Relaxed structures: R-3c AlF3(10-14) on Fm-3m CaF2(110)

2 cells of AlF3(10-14) on 3 of CaF2(110), with [20-2-1] along [1-1-2]; the film is strained by −2.0% and −4.0% in the plane and +0.5% along its normal. The learned potential PET-MAD placed the film on the substrate, for up to three pairs of terminations. DFT then relaxed up to 6 Å on each side of the interface, with the rest of the substrate held and the rest of the film rigid, and the same atoms of each slab alone.

The strained slab of R-3c AlF3(10-14) alone (32 Al and 96 F atoms), relaxed in r2SCAN+rVV10:
128
Lattice="3.8374 5.4269 0 -7.6747 5.4269 0 0 0 33.6" pbc="T T F"
F -6.449 5.716 6.698
F -2.209 6.803 6.698
F -2.49 2.901 6.791
F 1.452 4.15 6.819
Al 0.738 1.095 8.052
Al -3.067 3.779 8.07
Al 2.497 3.905 8.077
F -1.659 4.859 8.096
F 3.051 5.591 8.088
Al -1.289 6.604 8.053
F -5.503 7.582 8.057
F -0.768 8.308 8.069
F -0.187 2.381 8.922
F -4.018 5.084 8.906
F 0.232 6.156 8.924
F -3.628 8.876 8.911
F -6.383 5.756 9.549
F -2.201 6.868 9.545
F -2.561 3.042 9.59
F 1.641 4.136 9.601
Al -1.076 2.663 10.503
F -0.652 4.385 10.518
Al -4.909 5.377 10.485
Al 0.79 5.415 10.507
F 2.274 6.387 10.516
F -4.486 7.095 10.496
Al -3.049 8.129 10.486
F -1.572 9.107 10.497
F 0.376 2.248 11.459
F -3.463 4.958 11.457
F -0.088 6.648 11.458
F -3.921 9.356 11.458
F -1.998 2.957 12.044
F 1.372 4.639 12.046
F -5.837 5.677 12.027
F -2.458 7.354 12.03
F -0.52 0.473 12.998
Al 0.928 1.484 13
F -4.357 3.186 12.998
Al -2.909 4.198 13
Al 2.848 4.197 12.999
F -1.46 5.209 13.002
Al -0.99 6.911 12.999
F -5.297 7.922 13.002
F 0.026 2.686 13.989
F -3.811 5.4 13.989
F 0.447 6.462 13.99
F -3.391 9.175 13.99
F -2.35 3.401 14.518
F 1.91 4.465 14.517
F -6.187 6.114 14.518
F -1.927 7.178 14.517
F -1.381 1.251 15.509
Al -0.911 2.952 15.506
F -5.218 3.964 15.509
F -0.441 4.655 15.504
Al -4.748 5.666 15.506
Al 1.008 5.666 15.507
F -4.278 7.368 15.504
Al -2.83 8.38 15.507
F 0.526 2.503 16.496
F -3.312 5.217 16.496
F 0.105 6.868 16.495
F -3.732 9.582 16.495
F -1.848 3.22 17.023
F 1.567 4.869 17.024
F -5.685 5.933 17.023
F -2.271 7.582 17.024
F -0.362 0.696 18.011
Al 1.087 1.708 18.014
F -4.199 3.41 18.011
Al -2.751 4.421 18.014
Al 3.006 4.421 18.013
F -1.302 5.433 18.015
Al -0.832 7.134 18.013
F -5.139 8.146 18.015
F 0.184 2.91 19.002
F -3.653 5.623 19.002
F 0.605 6.685 19.003
F -3.233 9.399 19.003
F -2.192 3.624 19.531
F 2.068 4.688 19.53
F -6.029 6.338 19.531
F -1.769 7.402 19.53
F -1.223 1.474 20.522
Al -0.753 3.176 20.519
F -5.06 4.188 20.522
F -0.283 4.878 20.517
Al -4.59 5.889 20.519
Al 1.166 5.89 20.52
F -4.12 7.592 20.517
Al -2.672 8.603 20.52
F 0.718 2.733 21.49
F -3.12 5.446 21.49
F 0.267 7.131 21.494
F -3.57 9.845 21.494
F -1.661 3.469 22.061
F 1.72 5.125 22.066
F -5.499 6.182 22.061
F -2.117 7.838 22.066
F -0.175 0.985 23.003
Al 1.293 1.974 23.035
F -4.012 3.699 23.003
Al -2.544 4.687 23.035
Al 3.182 4.706 23.03
F -1.091 5.704 23.017
Al -0.656 7.42 23.03
F -4.929 8.417 23.017
F 0.452 3.236 23.973
F -3.386 5.949 23.973
F 0.815 7.058 23.971
F -3.022 9.771 23.971
F -1.993 3.934 24.602
F 2.31 4.97 24.616
F -5.831 6.647 24.602
F -1.527 7.683 24.616
F -0.958 1.786 25.375
F -4.795 4.499 25.375
F -0.074 5.233 25.365
F -3.911 7.946 25.365
Al -0.474 3.497 25.471
Al -4.312 6.21 25.471
Al 1.369 6.261 25.467
Al -2.469 8.975 25.467
F 0.241 3.353 26.963
F -3.596 6.066 26.963
F 0.988 6.869 26.961
F -2.849 9.583 26.961
